Relaxed surfaces of NC4Ti5 (Cmcm)

Miller indices refer to the conventional cell with roughly a = 4.3 Å, b = 21.5 Å, c = 4.3 Å. A slab's termination, or an adsorbate's site, needn't be the most stable one. Unless it was free, the lattice is the bulk crystal's, which may come from another functional.

A (010) slab (8 C, 2 N and 10 Ti atoms), relaxed in RPBE with the first 4 atoms held:
20
Lattice="4.341 0 0 0 4.3385 0 0 0 23.3978" pbc="T T F"
Ti 0 1.085 11.695
C 2.171 1.085 11.681
C 0 3.254 11.691
Ti 2.171 3.254 11.694
C 2.171 1.085 7.333
C 0 3.254 7.332
Ti 2.171 3.254 7.443
Ti 0 1.085 7.473
N 0 1.085 9.504
C 2.171 3.254 9.513
Ti 2.171 1.085 9.554
Ti 0 3.254 9.557
Ti 2.171 1.085 13.832
Ti 0 3.254 13.84
C 0 1.085 13.89
C 2.171 3.254 13.899
Ti 0 1.085 15.931
Ti 2.171 3.254 15.937
N 0 3.254 16.032
C 2.171 1.085 16.092

A (010) slab with H added as an adsorbate (16 C, 1 H, 4 N and 20 Ti atoms), relaxed in RPBE with the first 24 atoms held:
41
Lattice="4.341 4.3385 0 -4.341 4.3385 0 0 0 23.3978" pbc="T T F"
N 0 3.254 6.116
C -2.171 5.423 6.056
C 2.171 5.423 6.056
N 0 7.592 6.116
Ti 0 1.085 6.217
Ti -2.171 3.254 6.211
Ti 2.171 3.254 6.211
Ti 0 5.423 6.217
C -2.171 3.254 8.249
C 2.171 3.254 8.249
C 0 1.085 8.258
Ti 0 3.254 8.308
Ti -2.171 5.423 8.316
C 0 5.423 8.258
Ti 2.171 5.423 8.316
Ti 0 7.592 8.308
Ti 0 1.085 10.452
Ti -2.171 3.254 10.453
C 0 3.254 10.457
Ti 2.171 3.254 10.453
C -2.171 5.423 10.467
Ti 0 5.423 10.452
C 2.171 5.423 10.467
C 0 7.592 10.457
C -2.166 3.254 12.644
Ti -0.001 3.254 12.586
C 2.166 3.254 12.646
Ti -2.169 5.424 12.59
Ti 2.172 5.423 12.59
Ti 0 7.593 12.568
N 0.001 1.088 12.65
N 0.001 5.42 12.65
Ti 0.003 1.044 14.659
Ti -2.198 3.255 14.692
Ti 2.204 3.255 14.695
Ti 0.003 5.465 14.659
C -2.166 5.424 14.814
C 2.175 5.424 14.814
C 0.005 7.593 14.815
C 0.009 3.255 14.879
H -0.106 3.253 15.998

A (010) slab with H added as an adsorbate (16 C, 1 H, 4 N and 20 Ti atoms), relaxed in RPBE with the first 24 atoms held:
41
Lattice="4.341 4.3385 0 -4.341 4.3385 0 0 0 23.3978" pbc="T T F"
C 0 3.254 6.082
C -2.171 5.423 6.083
C 2.171 5.423 6.083
C 0 7.592 6.082
Ti 0 1.085 6.223
Ti -2.171 3.254 6.193
Ti 2.171 3.254 6.193
Ti 0 5.423 6.223
N 0 1.085 8.254
C -2.171 3.254 8.263
Ti 0 3.254 8.307
C 2.171 3.254 8.263
Ti -2.171 5.423 8.304
N 0 5.423 8.254
Ti 2.171 5.423 8.304
Ti 0 7.592 8.307
Ti 0 1.085 10.445
Ti -2.171 3.254 10.444
C 0 3.254 10.441
Ti 2.171 3.254 10.444
C -2.171 5.423 10.431
Ti 0 5.423 10.445
C 2.171 5.423 10.431
C 0 7.592 10.441
C 0.004 1.085 12.646
Ti 0 3.254 12.585
Ti -2.171 5.423 12.575
C -0.004 5.423 12.647
Ti 2.17 5.423 12.558
Ti 0 7.592 12.585
C -2.17 3.258 12.655
C 2.171 3.25 12.656
Ti -0.039 1.085 14.663
Ti -2.169 3.214 14.671
Ti 2.172 3.294 14.671
Ti 0.04 5.424 14.664
N 0.001 3.254 14.787
N 0.001 7.593 14.787
C 2.172 5.424 14.855
C -2.169 5.424 14.952
H -2.206 5.406 16.078
